Relaxed crystal structures

Sc4NiSi8 (Pmm2), relaxed in r2SCAN:
{"group": "Pmm2", "cell": {"a": 3.717, "b": 3.776, "c": 15.037}, "sites": [["Sc", "1a", 0, 0, 0], ["Sc", "1b", 0, 0.5, 0.4897], ["Sc", "1c", 0.5, 0, 0.2033], ["Sc", "1d", 0.5, 0.5, 0.7008], ["Ni", "1a", 0, 0, 0.7816], ["Si", "1a", 0, 0, 0.3473], ["Si", "1a", 0, 0, 0.6353], ["Si", "1b", 0, 0.5, 0.1534], ["Si", "1b", 0, 0.5, 0.8615], ["Si", "1c", 0.5, 0, 0.5399], ["Si", "1c", 0.5, 0, 0.8626], ["Si", "1d", 0.5, 0.5, 0.0557], ["Si", "1d", 0.5, 0.5, 0.345]]}

Co3NiSi8 (Pm-3m), relaxed in r2SCAN:
{"group": "Pm-3m", "cell": {"a": 5.324}, "sites": [["Ni", "1a", 0, 0, 0], ["Co", "3c", 0, 0.5, 0.5], ["Si", "8g", 0.2521, 0.2521, 0.2521]]}

CoNi7Si16H (I4mm), no spin, relaxed in r2SCAN:
{"group": "I4mm", "cell": {"a": 7.718, "c": 10.527}, "sites": [["Co", "2a", 0, 0, 0.0213], ["Ni", "2a", 0, 0, 0.4982], ["Ni", "4b", 0, 0.5, -0.0023], ["Ni", "8c", 0.2546, 0.2546, 0.2526], ["Si", "8d", 0.2627, 0, 0.1295], ["Si", "8d", 0.2512, 0, 0.3745], ["Si", "8d", 0.2489, 0, 0.625], ["Si", "8d", 0.2427, 0, 0.8822], ["H", "2a", 0, 0, 0.1599]]}

Ni4Si7P (P-43m), relaxed in r2SCAN:
{"group": "P-43m", "cell": {"a": 5.401}, "sites": [["P", "1a", 0, 0, 0], ["Si", "1b", 0.5, 0.5, 0.5], ["Si", "3c", 0, 0.5, 0.5], ["Si", "3d", 0.5, 0, 0], ["Ni", "4e", 0.2506, 0.2506, 0.2506]]}

Ni8GaSi15 (F-43m), relaxed in r2SCAN:
{"group": "F-43m", "cell": {"a": 10.779}, "sites": [["Ga", "4a", 0, 0, 0], ["Si", "4b", 0.5, 0.5, 0.5], ["Si", "4c", 0.25, 0.25, 0.25], ["Si", "4d", 0.75, 0.75, 0.75], ["Si", "24f", 0.2493, 0, 0], ["Si", "24g", 0.0005, 0.25, 0.25], ["Ni", "16e", 0.1277, 0.1277, 0.1277], ["Ni", "16e", 0.6249, 0.6249, 0.6249]]}

Ni3Al3Si4 (Im-3m), relaxed in r2SCAN:
{"group": "Im-3m", "cell": {"a": 8.103}, "sites": [["Ni", "12e", 0.332, 0, 0], ["Al", "12d", 0.25, 0, 0.5], ["Si", "16f", 0.1662, 0.1662, 0.1662]]}

Ni16GaSi31 (I-43m), relaxed in LDA:
{"group": "I-43m", "cell": {"a": 10.706}, "sites": [["Ga", "2a", 0, 0, 0], ["Si", "6b", 0, 0.5, 0.5], ["Si", "12e", 0.2496, 0, 0], ["Si", "12d", 0.25, 0.5, 0], ["Si", "24g", 0.2503, 0.2503, 0.0001], ["Si", "8c", 0.2517, 0.2517, 0.2517], ["Ni", "8c", 0.1287, 0.1287, 0.1287], ["Ni", "24g", 0.3754, 0.3754, 0.1248]]}

Ni16GaSi31 (R3m), relaxed in r2SCAN:
{"group": "R3m", "cell": {"a": 15.275, "c": 9.369}, "sites": [["Ga", "3a", 0, 0, 0.0021], ["Ni", "3a", 0, 0, 0.7474], ["Ni", "9b", 0.0894, 0.9106, 0.6587], ["Ni", "9b", 0.1679, 0.8321, 0.3302], ["Ni", "9b", 0.2496, 0.7504, 0.0047], ["Ni", "18c", 0.0016, 0.2505, -0.0011], ["Si", "3a", 0, 0, 0.2669], ["Si", "9b", 0.0846, 0.9154, 0.4161], ["Si", "9b", 0.0856, 0.9144, 0.9005], ["Si", "9b", 0.1672, 0.8328, 0.0844], ["Si", "9b", 0.1691, 0.8309, 0.5777], ["Si", "9b", 0.2546, 0.7454, 0.2589], ["Si", "9b", 0.2456, 0.7544, 0.7568], ["Si", "18c", 0.001, 0.2507, 0.2505], ["Si", "18c", -0.0002, 0.2511, 0.7476]]}

Ni7Si16H (R3m), no spin, relaxed in r2SCAN:
{"group": "R3m", "cell": {"a": 7.645, "c": 18.441}, "sites": [["Ni", "3a", 0, 0, 0], ["Ni", "9b", 0.1657, 0.8343, 0.3331], ["Ni", "9b", 0.1659, 0.8341, 0.8322], ["Si", "3a", 0, 0, 0.1266], ["Si", "3a", 0, 0, 0.38], ["Si", "3a", 0, 0, 0.6355], ["Si", "3a", 0, 0, 0.8734], ["Si", "9b", 0.1585, 0.8415, 0.4612], ["Si", "9b", 0.1663, 0.8337, 0.9582], ["Si", "9b", 0.1677, 0.8323, 0.2054], ["Si", "9b", 0.1679, 0.8321, 0.7075], ["H", "3a", 0, 0, 0.5526]]}
